Relaxed structures from a DFT study of an adlayer of CH3C on Si-terminated CoSi2(111)

They can include metastable forms and reference structures, such as a clean host or a free molecule. Learned potentials proposed many of the starting structures, and made any amorphous part.

A slab (C10Co36H15Si72), relaxed in rev-vdW-DF2 with the first 54 atoms held:
133
Lattice="11.3475 0 0 -5.6737 9.8272 0 0 0 27.5" pbc="T T F"
Si 0 2.184 6
Si 3.783 2.184 6
Si 7.565 2.184 6
Si -1.891 5.46 6
Si 1.891 5.46 6
Si 5.674 5.46 6
Si -3.782 8.735 6
Si 0 8.735 6
Si 3.783 8.735 6
Co 1.891 1.092 6.772
Co 5.674 1.092 6.772
Co 9.456 1.092 6.772
Co 0 4.368 6.772
Co 3.783 4.368 6.772
Co 7.565 4.368 6.772
Co -1.891 7.643 6.772
Co 1.891 7.643 6.772
Co 5.674 7.643 6.772
Si 0 0 7.544
Si 3.783 0 7.544
Si 7.565 0 7.544
Si -1.891 3.276 7.544
Si 1.891 3.276 7.544
Si 5.674 3.276 7.544
Si -3.783 6.552 7.544
Si 0 6.552 7.544
Si 3.783 6.552 7.544
Si 1.891 1.092 9.088
Si 5.674 1.092 9.088
Si 9.456 1.092 9.088
Si 0 4.368 9.088
Si 3.783 4.368 9.088
Si 7.565 4.368 9.088
Si -1.891 7.643 9.088
Si 1.891 7.643 9.088
Si 5.674 7.643 9.088
Co 0 0 9.861
Co 3.783 0 9.861
Co 7.565 0 9.861
Co -1.891 3.276 9.861
Co 1.891 3.276 9.861
Co 5.674 3.276 9.861
Co -3.783 6.552 9.861
Co 0 6.552 9.861
Co 3.783 6.552 9.861
Si 0 2.184 10.633
Si 3.783 2.184 10.633
Si 7.565 2.184 10.633
Si -1.891 5.46 10.633
Si 1.891 5.46 10.633
Si 5.674 5.46 10.633
Si -3.782 8.735 10.633
Si 0 8.735 10.633
Si 3.783 8.735 10.633
Si 7.574 0.011 12.154
Si 1.904 3.247 12.196
Si -1.884 3.263 12.175
Si 5.693 3.262 12.172
Si 0.023 6.543 12.165
Si -3.782 6.551 12.175
Si 3.797 6.551 12.15
Si -1.872 9.82 12.199
Si 5.667 9.814 12.195
Co 1.922 5.444 12.927
Co -1.863 5.468 12.932
Co 5.653 5.459 12.95
Co 0.035 8.723 12.949
Co -0.012 2.172 12.973
Co 3.816 2.181 12.968
Co 7.577 2.169 12.988
Co -3.782 8.728 12.968
Co 3.753 8.719 12.973
Si 7.567 4.384 13.619
Si 1.9 1.09 13.71
Si 5.701 1.073 13.745
Si 0.01 4.359 13.715
Si 3.787 4.357 13.748
Si 1.875 7.596 13.699
Si 5.685 7.638 13.71
Si -1.893 7.65 13.716
Si 9.457 1.091 13.752
Si 1.891 5.45 15.205
Si 5.654 5.445 15.228
Si -1.925 5.47 15.186
Si -0.024 8.701 15.204
Si 3.843 8.768 15.195
Si -0.066 2.203 15.295
Si 3.865 2.181 15.26
Si 7.582 2.19 15.298
Si -3.778 8.689 15.307
Co 7.55 4.373 15.874
Co 1.906 1.115 16.004
Co 0.042 4.45 16.05
Co 5.591 7.607 16.047
Co 5.795 1.028 16.104
Co 9.378 1.087 16.149
Co -1.82 7.65 16.071
Co 3.74 4.463 16.208
Co 0.829 7.008 16.505
Si 3.784 0.061 16.646
Si 1.866 3.249 16.617
Si 0.027 0.023 16.681
Si 5.735 3.29 16.703
Si -1.936 3.367 16.74
Si 2.007 9.108 16.709
Si 7.503 6.48 16.798
Si 3.567 6.697 16.786
C 7.557 1.046 17.162
Si -0.886 6.086 17.658
C 4.506 4.048 17.811
C 2.229 7.599 17.781
C -0.832 4.235 17.941
C -2.481 7.036 17.942
C 7.543 1.573 18.59
H 7.553 2.679 18.631
H -3.516 8.68 18.933
H 0.053 2.526 18.965
H 6.638 1.238 19.126
H 8.428 1.223 19.148
C -0.189 3.588 19.148
C -2.718 7.942 19.131
C 4.309 4.223 19.26
C 2.083 7.557 19.289
H 0.745 4.096 19.448
H -1.809 8.503 19.414
H 3.32 4.633 19.522
H 1.199 8.124 19.622
H 5.081 4.915 19.652
H 1.97 6.525 19.663
H 4.456 3.269 19.798
H 2.967 7.995 19.788
H -0.873 3.622 20.016
H -3.03 7.354 20.012

A slab (C10Co36H15Si72), relaxed in rev-vdW-DF2 with the first 54 atoms held:
133
Lattice="11.3475 0 0 -5.6737 9.8272 0 0 0 27.5" pbc="T T F"
Si 0 2.184 6
Si 3.783 2.184 6
Si 7.565 2.184 6
Si -1.891 5.46 6
Si 1.891 5.46 6
Si 5.674 5.46 6
Si -3.782 8.735 6
Si 0 8.735 6
Si 3.783 8.735 6
Co 1.891 1.092 6.772
Co 5.674 1.092 6.772
Co 9.456 1.092 6.772
Co 0 4.368 6.772
Co 3.783 4.368 6.772
Co 7.565 4.368 6.772
Co -1.891 7.643 6.772
Co 1.891 7.643 6.772
Co 5.674 7.643 6.772
Si 0 0 7.544
Si 3.783 0 7.544
Si 7.565 0 7.544
Si -1.891 3.276 7.544
Si 1.891 3.276 7.544
Si 5.674 3.276 7.544
Si -3.783 6.552 7.544
Si 0 6.552 7.544
Si 3.783 6.552 7.544
Si 1.891 1.092 9.088
Si 5.674 1.092 9.088
Si 9.456 1.092 9.088
Si 0 4.368 9.088
Si 3.783 4.368 9.088
Si 7.565 4.368 9.088
Si -1.891 7.643 9.088
Si 1.891 7.643 9.088
Si 5.674 7.643 9.088
Co 0 0 9.861
Co 3.783 0 9.861
Co 7.565 0 9.861
Co -1.891 3.276 9.861
Co 1.891 3.276 9.861
Co 5.674 3.276 9.861
Co -3.783 6.552 9.861
Co 0 6.552 9.861
Co 3.783 6.552 9.861
Si 0 2.184 10.633
Si 3.783 2.184 10.633
Si 7.565 2.184 10.633
Si -1.891 5.46 10.633
Si 1.891 5.46 10.633
Si 5.674 5.46 10.633
Si -3.782 8.735 10.633
Si 0 8.735 10.633
Si 3.783 8.735 10.633
Si 3.793 6.553 12.149
Si 7.596 0.004 12.169
Si 1.901 3.247 12.19
Si -1.887 3.267 12.181
Si 5.704 3.279 12.188
Si -3.77 6.569 12.173
Si 0.016 6.556 12.165
Si -1.871 9.815 12.193
Si 5.668 9.815 12.192
Co 3.821 2.175 12.943
Co 1.913 5.448 12.907
Co -1.874 5.473 12.934
Co 5.673 5.49 12.939
Co 0.041 8.732 12.948
Co -0.011 2.175 12.967
Co 7.584 2.168 12.992
Co -3.776 8.742 12.98
Co 3.776 8.694 12.998
Si 7.565 4.383 13.642
Si 1.903 1.103 13.715
Si 5.696 1.087 13.74
Si 0.004 4.367 13.712
Si 3.792 4.365 13.675
Si 1.87 7.595 13.73
Si 5.712 7.644 13.749
Si -1.892 7.654 13.72
Si 9.456 1.079 13.761
Si 3.833 2.205 15.244
Si -1.921 5.483 15.185
Si 1.852 5.456 15.179
Si 5.655 5.5 15.209
Si -0.054 8.741 15.191
Si 3.904 8.735 15.222
Si -0.057 2.233 15.281
Si 7.546 2.217 15.328
Si -3.778 8.71 15.317
Co 7.534 4.404 15.912
Co 1.89 1.128 16.014
Co 3.738 4.472 15.977
Co 5.752 1.058 16.098
Co 9.386 1.084 16.119
Co 0.019 4.46 16.058
Co -1.829 7.667 16.08
Co 5.664 7.652 16.269
Co 0.706 6.987 16.44
Si 3.771 0.082 16.649
Si 1.919 3.287 16.619
Si 5.619 3.382 16.634
Si 2.018 9.052 16.63
Si 0.012 0.119 16.72
Si 9.399 3.347 16.741
Si 7.574 6.479 16.83
Si 3.626 6.517 16.995
C 7.525 0.997 17.094
Si -0.9 6.033 17.662
C 2.133 7.526 17.682
C 5.145 7.103 17.902
C -0.85 4.194 17.956
C -2.438 7.048 17.977
C 7.509 1.478 18.54
H 7.495 2.582 18.606
H 0.051 2.481 18.953
H -3.307 8.774 18.99
H 6.609 1.118 19.066
H 8.399 1.123 19.087
C -0.197 3.539 19.152
C 1.907 7.53 19.188
C -2.558 7.981 19.161
C 5.498 7.094 19.338
H 0.951 8.016 19.445
H -1.601 8.485 19.383
H 0.735 4.048 19.452
H 6.115 6.196 19.548
H 1.881 6.507 19.602
H 6.098 7.967 19.637
H 2.699 8.086 19.722
H -0.878 3.557 20.023
H 4.611 7.018 19.988
H -2.857 7.431 20.072

A slab (C12Co36H18Si72), relaxed in rev-vdW-DF2 with the first 54 atoms held:
138
Lattice="11.3475 0 0 -5.6737 9.8272 0 0 0 27.5" pbc="T T F"
Si 0 2.184 6
Si 3.783 2.184 6
Si 7.565 2.184 6
Si -1.891 5.46 6
Si 1.891 5.46 6
Si 5.674 5.46 6
Si -3.782 8.735 6
Si 0 8.735 6
Si 3.783 8.735 6
Co 1.891 1.092 6.772
Co 5.674 1.092 6.772
Co 9.456 1.092 6.772
Co 0 4.368 6.772
Co 3.783 4.368 6.772
Co 7.565 4.368 6.772
Co -1.891 7.643 6.772
Co 1.891 7.643 6.772
Co 5.674 7.643 6.772
Si 0 0 7.544
Si 3.783 0 7.544
Si 7.565 0 7.544
Si -1.891 3.276 7.544
Si 1.891 3.276 7.544
Si 5.674 3.276 7.544
Si -3.783 6.552 7.544
Si 0 6.552 7.544
Si 3.783 6.552 7.544
Si 1.891 1.092 9.088
Si 5.674 1.092 9.088
Si 9.456 1.092 9.088
Si 0 4.368 9.088
Si 3.783 4.368 9.088
Si 7.565 4.368 9.088
Si -1.891 7.643 9.088
Si 1.891 7.643 9.088
Si 5.674 7.643 9.088
Co 0 0 9.861
Co 3.783 0 9.861
Co 7.565 0 9.861
Co -1.891 3.276 9.861
Co 1.891 3.276 9.861
Co 5.674 3.276 9.861
Co -3.783 6.552 9.861
Co 0 6.552 9.861
Co 3.783 6.552 9.861
Si 0 2.184 10.633
Si 3.783 2.184 10.633
Si 7.565 2.184 10.633
Si -1.891 5.46 10.633
Si 1.891 5.46 10.633
Si 5.674 5.46 10.633
Si -3.782 8.735 10.633
Si 0 8.735 10.633
Si 3.783 8.735 10.633
Si 11.345 0.001 12.197
Si 9.461 3.24 12.186
Si 1.913 3.282 12.187
Si 5.692 3.268 12.176
Si -3.74 6.559 12.177
Si 0.017 6.553 12.171
Si 3.805 6.566 12.171
Si -1.86 9.813 12.172
Si 1.878 9.789 12.205
Co -1.847 5.434 12.904
Co 1.906 5.499 12.924
Co 5.705 5.481 12.914
Co -3.758 8.758 12.911
Co 0.019 2.189 12.974
Co 3.81 2.166 12.953
Co 7.551 2.153 12.975
Co -0.029 8.688 13.026
Co 3.782 8.722 12.997
Si 3.799 4.396 13.626
Si 1.912 1.102 13.722
Si 9.456 1.087 13.716
Si 0.038 4.38 13.729
Si 7.574 4.353 13.673
Si 5.684 7.657 13.717
Si 5.667 1.072 13.759
Si -1.951 7.571 13.803
Si 1.913 7.638 13.788
Si 3.8 2.256 15.238
Si -1.858 5.352 15.159
Si 1.88 5.506 15.233
Si 5.691 5.488 15.176
Si -3.843 8.777 15.151
Si 0.045 2.205 15.279
Si 7.46 2.176 15.297
Si 0.084 8.714 15.269
Si 3.771 8.651 15.363
Co 3.794 4.427 15.883
Co 9.447 1.099 16.006
Co 7.595 4.416 15.968
Co 2.027 1.095 16.093
Co 5.523 1.056 16.142
Co 0.092 4.383 16.08
Co 5.811 7.681 16.085
Co -2.62 7.179 16.25
Co 1.764 7.576 16.258
Si 0.012 0.082 16.631
Si 1.98 3.329 16.594
Si -1.894 9.222 16.599
Si 7.579 0.042 16.726
Si 9.407 3.248 16.715
Si 5.631 3.372 16.738
Si 3.911 6.481 16.858
C 3.75 1.05 17.281
Si -1.061 6.015 17.567
C 0.701 6.759 17.614
Si 6.99 6.053 17.765
C -0.841 4.161 17.875
C 6.836 4.183 17.891
C 5.358 7.008 17.947
C -2.697 6.811 18.223
C 3.739 1.591 18.69
H 3.768 2.696 18.709
H -0.012 2.445 18.904
H 7.659 2.413 18.89
H 2.195 5.854 18.915
C 1.356 6.577 18.972
H 4.211 8.55 18.98
C -0.203 3.519 19.088
C 7.398 3.468 19.104
H 2.824 1.286 19.226
C 5.075 7.883 19.156
H 4.614 1.228 19.255
H 1.808 7.529 19.301
H -3.294 8.625 19.303
H 0.758 3.982 19.361
C -2.544 7.817 19.358
H -1.552 8.306 19.36
H 5.929 8.525 19.43
H 8.296 3.964 19.503
H 0.671 6.232 19.769
H 6.642 3.451 19.909
H -0.863 3.582 19.972
H 4.834 7.266 20.041
H -2.67 7.325 20.34

A slab (C12Co36H18Si72), relaxed in rev-vdW-DF2 with the first 54 atoms held:
138
Lattice="11.3475 0 0 -5.6737 9.8272 0 0 0 27.5" pbc="T T F"
Si 0 2.184 6
Si 3.783 2.184 6
Si 7.565 2.184 6
Si -1.891 5.46 6
Si 1.891 5.46 6
Si 5.674 5.46 6
Si -3.782 8.735 6
Si 0 8.735 6
Si 3.783 8.735 6
Co 1.891 1.092 6.772
Co 5.674 1.092 6.772
Co 9.456 1.092 6.772
Co 0 4.368 6.772
Co 3.783 4.368 6.772
Co 7.565 4.368 6.772
Co -1.891 7.643 6.772
Co 1.891 7.643 6.772
Co 5.674 7.643 6.772
Si 0 0 7.544
Si 3.783 0 7.544
Si 7.565 0 7.544
Si -1.891 3.276 7.544
Si 1.891 3.276 7.544
Si 5.674 3.276 7.544
Si -3.783 6.552 7.544
Si 0 6.552 7.544
Si 3.783 6.552 7.544
Si 1.891 1.092 9.088
Si 5.674 1.092 9.088
Si 9.456 1.092 9.088
Si 0 4.368 9.088
Si 3.783 4.368 9.088
Si 7.565 4.368 9.088
Si -1.891 7.643 9.088
Si 1.891 7.643 9.088
Si 5.674 7.643 9.088
Co 0 0 9.861
Co 3.783 0 9.861
Co 7.565 0 9.861
Co -1.891 3.276 9.861
Co 1.891 3.276 9.861
Co 5.674 3.276 9.861
Co -3.783 6.552 9.861
Co 0 6.552 9.861
Co 3.783 6.552 9.861
Si 0 2.184 10.633
Si 3.783 2.184 10.633
Si 7.565 2.184 10.633
Si -1.891 5.46 10.633
Si 1.891 5.46 10.633
Si 5.674 5.46 10.633
Si -3.782 8.735 10.633
Si 0 8.735 10.633
Si 3.783 8.735 10.633
Si 3.809 6.551 12.149
Si 0 0.001 12.193
Si 7.581 0.017 12.176
Si 1.908 3.268 12.19
Si 5.714 3.266 12.183
Si 9.45 3.274 12.189
Si -3.761 6.558 12.173
Si 0.018 6.566 12.174
Si -1.849 9.82 12.19
Co 3.824 2.172 12.938
Co -1.865 5.473 12.934
Co 1.922 5.471 12.92
Co 5.688 5.466 12.923
Co -3.758 8.754 12.938
Co -0.007 2.193 12.961
Co 7.577 2.174 13.031
Co 0.037 8.737 12.985
Co 3.772 8.702 12.953
Si 1.911 1.105 13.713
Si 9.459 1.079 13.736
Si 0.015 4.386 13.727
Si 3.806 4.363 13.667
Si 7.567 4.381 13.724
Si -1.902 7.648 13.743
Si 1.876 7.619 13.728
Si 5.721 7.639 13.69
Si 5.691 1.097 13.788
Si 3.811 2.23 15.243
Si -1.948 5.461 15.184
Si 1.881 5.489 15.216
Si 5.699 5.483 15.171
Si 3.928 8.749 15.172
Si -0.119 8.758 15.248
Si -0.059 2.256 15.267
Si -3.768 8.741 15.271
Si 7.498 2.23 15.383
Co 3.775 4.477 15.947
Co 1.868 1.165 16.006
Co 5.696 7.681 16.045
Co 5.678 1.117 16.141
Co 9.381 1.088 16.067
Co 7.571 4.405 16.081
Co 0.04 4.471 16.063
Co -1.901 7.655 16.104
Co 0.699 6.994 16.437
Si 0.003 0.096 16.63
Si 1.946 3.327 16.601
Si 2.07 8.918 16.618
Si 3.723 0.1 16.677
Si -1.893 3.312 16.759
Si 5.554 3.433 16.891
C 7.525 0.879 17.029
Si 3.864 6.441 17.087
Si 7.134 6.319 17.392
Si -1.035 6.04 17.597
C 2.262 7.391 17.66
C 6.809 4.432 17.897
C 5.44 7.051 17.92
C -0.839 4.217 17.959
C -2.589 7.043 17.985
C 7.647 1.245 18.503
H 7.987 2.279 18.64
H 8.4 0.608 19.001
H 6.689 1.126 19.038
H 0.138 2.581 19.001
C 1.9 7.268 19.137
H -3.125 8.882 19.064
C -0.144 3.636 19.169
C 5.365 7.864 19.197
C -2.51 7.972 19.194
H 4.494 8.543 19.175
H 0.776 4.185 19.434
C 7.143 4.332 19.376
H 1.76 6.212 19.424
H 0.968 7.806 19.375
H -1.478 8.321 19.369
H 6.253 8.49 19.364
H 8.221 4.466 19.57
H 6.819 3.38 19.819
H 2.685 7.675 19.799
H 6.614 5.122 19.938
H -0.806 3.659 20.054
H 5.245 7.212 20.083
H -2.851 7.475 20.12

A slab (C12Co36H18Si72), relaxed in rev-vdW-DF2 with the first 54 atoms held:
138
Lattice="11.3475 0 0 -5.6737 9.8272 0 0 0 27.5" pbc="T T F"
Si 0 2.184 6
Si 3.783 2.184 6
Si 7.565 2.184 6
Si -1.891 5.46 6
Si 1.891 5.46 6
Si 5.674 5.46 6
Si -3.782 8.735 6
Si 0 8.735 6
Si 3.783 8.735 6
Co 1.891 1.092 6.772
Co 5.674 1.092 6.772
Co 9.456 1.092 6.772
Co 0 4.368 6.772
Co 3.783 4.368 6.772
Co 7.565 4.368 6.772
Co -1.891 7.643 6.772
Co 1.891 7.643 6.772
Co 5.674 7.643 6.772
Si 0 0 7.544
Si 3.783 0 7.544
Si 7.565 0 7.544
Si -1.891 3.276 7.544
Si 1.891 3.276 7.544
Si 5.674 3.276 7.544
Si -3.783 6.552 7.544
Si 0 6.552 7.544
Si 3.783 6.552 7.544
Si 1.891 1.092 9.088
Si 5.674 1.092 9.088
Si 9.456 1.092 9.088
Si 0 4.368 9.088
Si 3.783 4.368 9.088
Si 7.565 4.368 9.088
Si -1.891 7.643 9.088
Si 1.891 7.643 9.088
Si 5.674 7.643 9.088
Co 0 0 9.861
Co 3.783 0 9.861
Co 7.565 0 9.861
Co -1.891 3.276 9.861
Co 1.891 3.276 9.861
Co 5.674 3.276 9.861
Co -3.783 6.552 9.861
Co 0 6.552 9.861
Co 3.783 6.552 9.861
Si 0 2.184 10.633
Si 3.783 2.184 10.633
Si 7.565 2.184 10.633
Si -1.891 5.46 10.633
Si 1.891 5.46 10.633
Si 5.674 5.46 10.633
Si -3.782 8.735 10.633
Si 0 8.735 10.633
Si 3.783 8.735 10.633
Si 3.828 0.011 12.192
Si 1.898 3.255 12.181
Si 5.702 3.277 12.185
Si 9.454 3.277 12.181
Si 3.794 6.546 12.157
Si -3.762 6.566 12.17
Si 0.035 6.553 12.183
Si 1.9 9.824 12.172
Si 5.659 9.816 12.19
Co 1.933 5.438 12.933
Co -1.871 5.477 12.931
Co 5.683 5.481 12.929
Co -3.755 8.759 12.925
Co -0.02 2.181 12.962
Co 3.812 2.195 12.962
Co 7.577 2.166 12.98
Co 0.038 8.729 12.985
Co 3.747 8.688 12.973
Si 1.891 1.103 13.697
Si 9.443 1.075 13.739
Si 0.01 4.372 13.71
Si 3.817 4.378 13.745
Si 7.567 4.378 13.675
Si -1.9 7.656 13.73
Si 5.727 7.657 13.694
Si 5.695 1.087 13.754
Si 1.856 7.581 13.811
Si 3.798 2.23 15.246
Si 1.913 5.394 15.207
Si -1.902 5.463 15.179
Si 5.666 5.536 15.2
Si 3.949 8.767 15.18
Si -0.104 2.226 15.262
Si 7.549 2.212 15.31
Si -3.747 8.782 15.253
Si -0.103 8.755 15.26
Co 1.876 1.188 15.991
Co 0.051 4.415 16.036
Co 7.529 4.436 15.968
Co 5.735 7.735 16.037
Co 5.706 1.109 16.098
Co 9.354 1.069 16.106
Co -1.913 7.662 16.095
Co 3.832 4.461 16.169
Co 0.877 7.034 16.366
Si 0.026 0.126 16.641
Si 5.717 3.35 16.629
Si 3.743 0.117 16.662
Si 9.402 3.366 16.746
Si 2.144 8.955 16.731
Si 1.859 3.28 16.795
C 7.507 0.917 17.08
Si 4.05 6.52 17.149
Si 7.31 6.244 17.364
Si -0.835 6.082 17.551
C 2.433 7.409 17.709
C 3.224 4.008 17.812
C -0.804 4.228 17.919
C -2.429 7.024 17.982
C 5.671 6.979 17.973
C 7.496 1.399 18.528
H 7.468 2.504 18.598
H 6.603 1.027 19.061
H 8.393 1.055 19.074
H 0.012 2.57 19.072
H -2.955 8.839 19.099
C -0.262 3.634 19.199
C 3.691 3.853 19.205
C 2.056 7.213 19.175
C -2.33 7.934 19.201
C 5.603 7.873 19.207
H 4.7 8.509 19.19
H 3.961 2.785 19.346
H -4.887 8.553 19.296
H 4.581 4.462 19.438
H 1.829 6.156 19.392
H 1.163 7.8 19.448
H -1.295 8.29 19.353
H 0.628 4.168 19.573
H 2.9 4.061 19.947
H 2.871 7.513 19.859
H -1.026 3.677 19.996
H 5.561 7.27 20.133
H -2.641 7.419 20.127

A slab (C12Co36H18Si72), relaxed in rev-vdW-DF2 with the first 54 atoms held:
138
Lattice="11.3475 0 0 -5.6737 9.8272 0 0 0 27.5" pbc="T T F"
Si 0 2.184 6
Si 3.783 2.184 6
Si 7.565 2.184 6
Si -1.891 5.46 6
Si 1.891 5.46 6
Si 5.674 5.46 6
Si -3.782 8.735 6
Si 0 8.735 6
Si 3.783 8.735 6
Co 1.891 1.092 6.772
Co 5.674 1.092 6.772
Co 9.456 1.092 6.772
Co 0 4.368 6.772
Co 3.783 4.368 6.772
Co 7.565 4.368 6.772
Co -1.891 7.643 6.772
Co 1.891 7.643 6.772
Co 5.674 7.643 6.772
Si 0 0 7.544
Si 3.783 0 7.544
Si 7.565 0 7.544
Si -1.891 3.276 7.544
Si 1.891 3.276 7.544
Si 5.674 3.276 7.544
Si -3.783 6.552 7.544
Si 0 6.552 7.544
Si 3.783 6.552 7.544
Si 1.891 1.092 9.088
Si 5.674 1.092 9.088
Si 9.456 1.092 9.088
Si 0 4.368 9.088
Si 3.783 4.368 9.088
Si 7.565 4.368 9.088
Si -1.891 7.643 9.088
Si 1.891 7.643 9.088
Si 5.674 7.643 9.088
Co 0 0 9.861
Co 3.783 0 9.861
Co 7.565 0 9.861
Co -1.891 3.276 9.861
Co 1.891 3.276 9.861
Co 5.674 3.276 9.861
Co -3.783 6.552 9.861
Co 0 6.552 9.861
Co 3.783 6.552 9.861
Si 0 2.184 10.633
Si 3.783 2.184 10.633
Si 7.565 2.184 10.633
Si -1.891 5.46 10.633
Si 1.891 5.46 10.633
Si 5.674 5.46 10.633
Si -3.782 8.735 10.633
Si 0 8.735 10.633
Si 3.783 8.735 10.633
Si 0.015 6.55 12.149
Si 3.804 6.544 12.146
Si 7.584 0.006 12.151
Si -1.864 3.244 12.181
Si 1.895 3.257 12.188
Si 5.679 3.26 12.189
Si -3.776 6.56 12.175
Si -1.897 9.823 12.193
Si 5.671 9.808 12.192
Co -1.857 5.459 12.919
Co 1.908 5.457 12.929
Co 0.017 8.744 12.918
Co 0.017 2.157 13.005
Co 3.782 2.18 12.978
Co 7.583 2.151 12.977
Co 5.67 5.468 12.966
Co -3.787 8.728 12.995
Co 3.763 8.71 12.987
Si 7.592 4.369 13.59
Si 1.858 7.624 13.619
Si 5.681 1.085 13.723
Si 0.014 4.351 13.717
Si 3.78 4.375 13.714
Si -1.887 7.644 13.708
Si 5.684 7.634 13.745
Si 1.901 1.078 13.794
Si 9.469 1.093 13.75
Si -1.88 5.446 15.167
Si 1.855 5.51 15.175
Si 0.016 8.679 15.168
Si 3.831 8.755 15.205
Si -0.002 2.207 15.323
Si 3.793 2.212 15.267
Si 7.59 2.187 15.295
Si 5.705 5.459 15.268
Si -3.784 8.686 15.328
Co 7.571 4.362 15.843
Co 5.74 1.064 16.061
Co 9.425 1.09 16.115
Co 0.061 4.448 16.067
Co 3.805 4.467 16.053
Co -1.787 7.626 16.055
Co 5.636 7.566 16.125
Co 1.934 1.057 16.261
Si 5.692 3.289 16.558
Co 0.758 6.997 16.571
Si -1.8 9.797 16.628
Si -1.92 3.356 16.697
Si 1.923 3.403 16.743
Si -3.731 6.465 16.706
Si 3.25 6.894 16.666
Si 1.933 9.185 16.671
Si 5.653 9.78 16.746
C 7.538 1.114 17.1
C 4.733 5.957 17.118
Si -0.893 6.031 17.7
C 2.142 1.956 17.832
C 2.08 7.745 17.823
C -2.475 6.984 17.947
C -0.868 4.186 17.958
C 7.539 1.621 18.538
H 7.518 2.724 18.594
H 6.118 5.137 18.611
C 5.163 5.691 18.554
H -3.58 8.585 18.91
H -0.128 2.443 19.032
H 6.65 1.255 19.081
H 8.438 1.279 19.077
H 4.409 5.085 19.084
H 5.297 6.638 19.105
C -2.764 7.875 19.132
H 3.722 1.522 19.151
C 2.631 1.727 19.204
C -0.324 3.517 19.197
C 2.054 7.723 19.335
H -1.881 8.458 19.446
H 0.611 3.983 19.555
H 2.179 0.832 19.664
H 2.047 6.692 19.724
H 1.159 8.231 19.73
H 2.939 8.232 19.759
H 2.488 2.59 19.874
H -1.061 3.589 20.018
H -3.087 7.271 20

A slab (C14Co36H21Si72), relaxed in rev-vdW-DF2 with the first 54 atoms held:
143
Lattice="11.3475 0 0 -5.6737 9.8272 0 0 0 27.5" pbc="T T F"
Si 0 2.184 6
Si 3.783 2.184 6
Si 7.565 2.184 6
Si -1.891 5.46 6
Si 1.891 5.46 6
Si 5.674 5.46 6
Si -3.782 8.735 6
Si 0 8.735 6
Si 3.783 8.735 6
Co 1.891 1.092 6.772
Co 5.674 1.092 6.772
Co 9.456 1.092 6.772
Co 0 4.368 6.772
Co 3.783 4.368 6.772
Co 7.565 4.368 6.772
Co -1.891 7.643 6.772
Co 1.891 7.643 6.772
Co 5.674 7.643 6.772
Si 0 0 7.544
Si 3.783 0 7.544
Si 7.565 0 7.544
Si -1.891 3.276 7.544
Si 1.891 3.276 7.544
Si 5.674 3.276 7.544
Si -3.783 6.552 7.544
Si 0 6.552 7.544
Si 3.783 6.552 7.544
Si 1.891 1.092 9.088
Si 5.674 1.092 9.088
Si 9.456 1.092 9.088
Si 0 4.368 9.088
Si 3.783 4.368 9.088
Si 7.565 4.368 9.088
Si -1.891 7.643 9.088
Si 1.891 7.643 9.088
Si 5.674 7.643 9.088
Co 0 0 9.861
Co 3.783 0 9.861
Co 7.565 0 9.861
Co -1.891 3.276 9.861
Co 1.891 3.276 9.861
Co 5.674 3.276 9.861
Co -3.783 6.552 9.861
Co 0 6.552 9.861
Co 3.783 6.552 9.861
Si 0 2.184 10.633
Si 3.783 2.184 10.633
Si 7.565 2.184 10.633
Si -1.891 5.46 10.633
Si 1.891 5.46 10.633
Si 5.674 5.46 10.633
Si -3.782 8.735 10.633
Si 0 8.735 10.633
Si 3.783 8.735 10.633
Si 7.605 0.024 12.189
Si -1.872 3.275 12.174
Si 1.91 3.292 12.161
Si 5.7 3.312 12.194
Si 3.855 6.511 12.204
Si 7.57 6.479 12.216
Si -0.02 6.577 12.171
Si -5.64 9.77 12.184
Si -1.93 9.819 12.187
Co 0.029 2.159 12.894
Co 3.783 2.203 12.907
Co 1.884 5.499 12.88
Co -0.015 8.801 12.871
Co 7.582 2.231 12.982
Co -1.855 5.42 13.001
Co -3.779 8.652 13.001
Co 3.822 8.691 12.952
Co 5.696 5.417 13.177
Si 9.48 1.073 13.647
Si 1.865 7.68 13.642
Si 1.89 1.025 13.667
Si 5.669 1.167 13.715
Si 0.068 4.315 13.697
Si -1.856 7.617 13.742
Si 3.723 4.377 13.75
Si 5.677 7.601 13.838
Si 7.6 4.379 13.908
Si 3.691 2.176 15.15
Si 1.844 5.584 15.121
Si -0.02 8.908 15.109
Si 0.044 2.101 15.151
Si 7.612 2.209 15.321
Si -1.7 5.319 15.254
Si 3.735 8.618 15.278
Si -3.744 8.546 15.377
Si 5.596 5.263 15.58
Co 9.499 1.026 15.905
Co 1.659 7.78 15.944
Co 1.925 0.976 15.956
Co 5.688 1.208 16.073
Co 0.27 4.31 16.053
Co 3.476 4.334 16.082
Co 5.586 7.562 16.149
Co -1.633 7.677 16.074
Co 7.701 4.22 16.294
Si 7.608 0.061 16.52
Si 3.843 0.033 16.57
Si -1.601 3.11 16.826
Si 3.424 6.516 16.821
Si 5.593 9.794 16.824
Si -2.88 6.181 17.136
Si 4.736 2.943 17.224
C 6.621 6.017 17.151
Si 0.264 6.248 17.245
C 6.564 2.804 17.287
Si 1.552 2.72 17.506
C 1.233 0.853 17.819
C 1.895 7.009 17.835
C -0.114 3.598 17.908
C -1.377 6.809 18.004
C 3.198 3.371 18.136
H 5 5.484 18.524
H 8.091 1.833 18.553
C 7.138 2.389 18.643
C 6.034 5.86 18.552
H 2.988 8.474 19.028
H -3.805 8.97 18.976
C 1.816 0.241 19.071
H 5.989 6.84 19.058
C 2.059 7.877 19.074
H 6.442 1.747 19.216
H 6.621 5.178 19.193
H 1.225 8.583 19.218
H 2.832 0.614 19.297
H 7.355 3.28 19.257
C -0.322 4.076 19.338
C -1.393 7.529 19.345
H -0.904 8.515 19.304
C 3.205 4.06 19.497
H -1.282 4.603 19.454
H 2.718 5.049 19.469
H 0.474 4.746 19.704
H -2.413 7.689 19.725
H 1.179 0.455 19.949
H 4.216 4.197 19.908
H -0.346 3.2 20.012
H 2.122 7.259 19.989
H -0.861 6.934 20.107
H 2.652 3.447 20.231
